Relaxed surfaces of BaSb4Pd4 (Cmcm)

Miller indices refer to the conventional cell with roughly a = 4.5 Å, b = 14.4 Å, c = 13.1 Å. A slab's termination, or an adsorbate's site, needn't be the most stable one. Unless it was free, the lattice is the bulk crystal's, which may come from another functional.

A (021) slab (8 Ba, 32 Pd and 32 Sb atoms), relaxed in r2SCAN with the first 34 atoms held:
72
Lattice="9.0978 0 0 2.2744 15.3423 0 0 0 28.0566" pbc="T T F"
Sb 4.549 1.355 11.879
Sb 9.098 1.355 11.879
Ba 2.274 7.343 11.868
Ba 6.823 7.343 11.868
Sb 4.549 10.115 12.297
Sb 9.098 10.115 12.297
Pd 2.274 11.494 12.337
Pd 6.823 11.494 12.337
Pd 4.549 3.949 12.59
Pd 9.098 3.949 12.59
Sb 2.274 14.012 13.219
Sb 6.823 14.012 13.219
Pd 2.274 0.411 13.349
Pd 6.823 0.411 13.349
Sb 2.274 3.152 13.716
Sb 6.823 3.152 13.716
Pd 4.549 12.257 14.028
Pd 9.098 12.257 14.028
Sb 4.549 6.019 14.34
Sb 9.098 6.019 14.34
Pd 4.549 8.76 14.707
Pd 9.098 8.76 14.707
Sb 2.274 10.502 14.838
Sb 6.823 10.502 14.838
Pd 2.274 5.222 15.466
Pd 6.823 5.222 15.466
Pd 2.274 13.019 15.719
Pd 6.823 13.019 15.719
Sb 4.549 14.398 15.759
Sb 9.098 14.398 15.759
Ba 4.549 1.828 16.189
Ba 9.098 1.828 16.189
Sb 2.274 7.816 16.177
Sb 6.823 7.816 16.177
Sb 6.823 2.972 8.239
Sb 2.275 2.9 8.252
Sb 4.609 7.28 8.341
Sb 9.033 7.295 8.335
Pd 2.275 5.557 8.739
Pd 6.827 5.656 8.791
Pd 2.274 8.333 8.892
Pd 4.565 2.372 9.454
Pd 9.082 2.387 9.459
Pd 4.622 9.61 9.672
Pd 9.03 9.621 9.67
Sb 2.278 10.875 9.669
Sb 6.824 10.986 9.674
Sb 4.534 4.93 10.103
Sb 9.114 4.948 10.106
Ba 4.566 13.627 10.493
Ba 9.083 13.625 10.494
Pd 2.273 3.422 10.937
Pd 6.825 3.54 10.9
Pd 9.099 5.749 17.12
Pd 4.548 5.631 17.157
Ba 4.564 10.888 17.563
Ba 9.081 10.886 17.564
Sb 2.258 4.223 17.951
Sb 6.838 4.241 17.954
Sb 6.823 13.527 18.383
Sb 2.271 13.638 18.388
Pd 4.617 14.892 18.387
Pd 9.025 14.903 18.384
Pd 2.29 6.784 18.598
Pd 6.807 6.799 18.603
Pd 9.098 0.838 19.165
Pd 4.545 3.515 19.265
Pd 9.097 3.614 19.317
Sb 2.339 1.876 19.721
Sb 6.763 1.891 19.715
Sb 4.549 6.198 19.818
Sb 9.098 6.271 19.804

A (011) slab (6 Ba, 24 Pd and 24 Sb atoms), relaxed in r2SCAN with the first 22 atoms held:
54
Lattice="4.5489 0 0 0 19.393 0 0 0 30.3447" pbc="T T F"
Ba 0 14.026 12.251
Pd 0 9.674 12.748
Pd 2.274 19.37 12.748
Ba 0 5.322 13.245
Sb 2.274 2.556 13.714
Pd 2.274 11.034 14.009
Pd 0 1.235 14.111
Sb 0 17.961 14.071
Sb 2.274 8.348 14.154
Pd 2.274 16.267 14.497
Sb 2.274 13.551 15.015
Sb 0 10.633 15.33
Pd 0 7.917 15.847
Pd 2.274 3.556 16.233
Sb 0 15.836 16.19
Sb 2.274 6.223 16.274
Pd 0 13.151 16.335
Sb 0 2.235 16.631
Ba 2.274 18.863 17.099
Pd 0 4.814 17.596
Pd 2.274 14.511 17.596
Ba 2.274 10.158 18.094
Sb 2.274 12.738 8.792
Sb 0 16.711 8.933
Ba 2.274 0.03 9.075
Pd 0 14.008 9.086
Sb 0 3.502 9.25
Pd 0 6.127 9.332
Pd 2.274 15.507 9.458
Pd 0 11.364 9.865
Sb 0 8.699 10.109
Sb 2.274 5.705 10.449
Pd 2.274 3.005 10.881
Sb 2.274 10.999 11.319
Pd 0 18.073 11.346
Sb 0 1.417 11.443
Pd 2.274 8.301 11.497
Sb 2.274 16.786 11.773
Sb 0 7.329 18.547
Pd 0 16.074 18.858
Pd 2.274 5.993 18.995
Sb 0 13.396 18.978
Pd 0 1.862 19.193
Sb 2.274 3.273 19.3
Sb 0 18.603 19.804
Pd 2.274 12.632 20.155
Sb 2.274 16.315 20.341
Pd 0 8.834 20.689
Sb 0 11.401 21.049
Pd 2.274 18.959 20.99
Sb 2.274 7.633 21.198
Ba 0 4.908 21.51
Pd 0 1.072 21.786
Sb 2.274 2.191 22.159
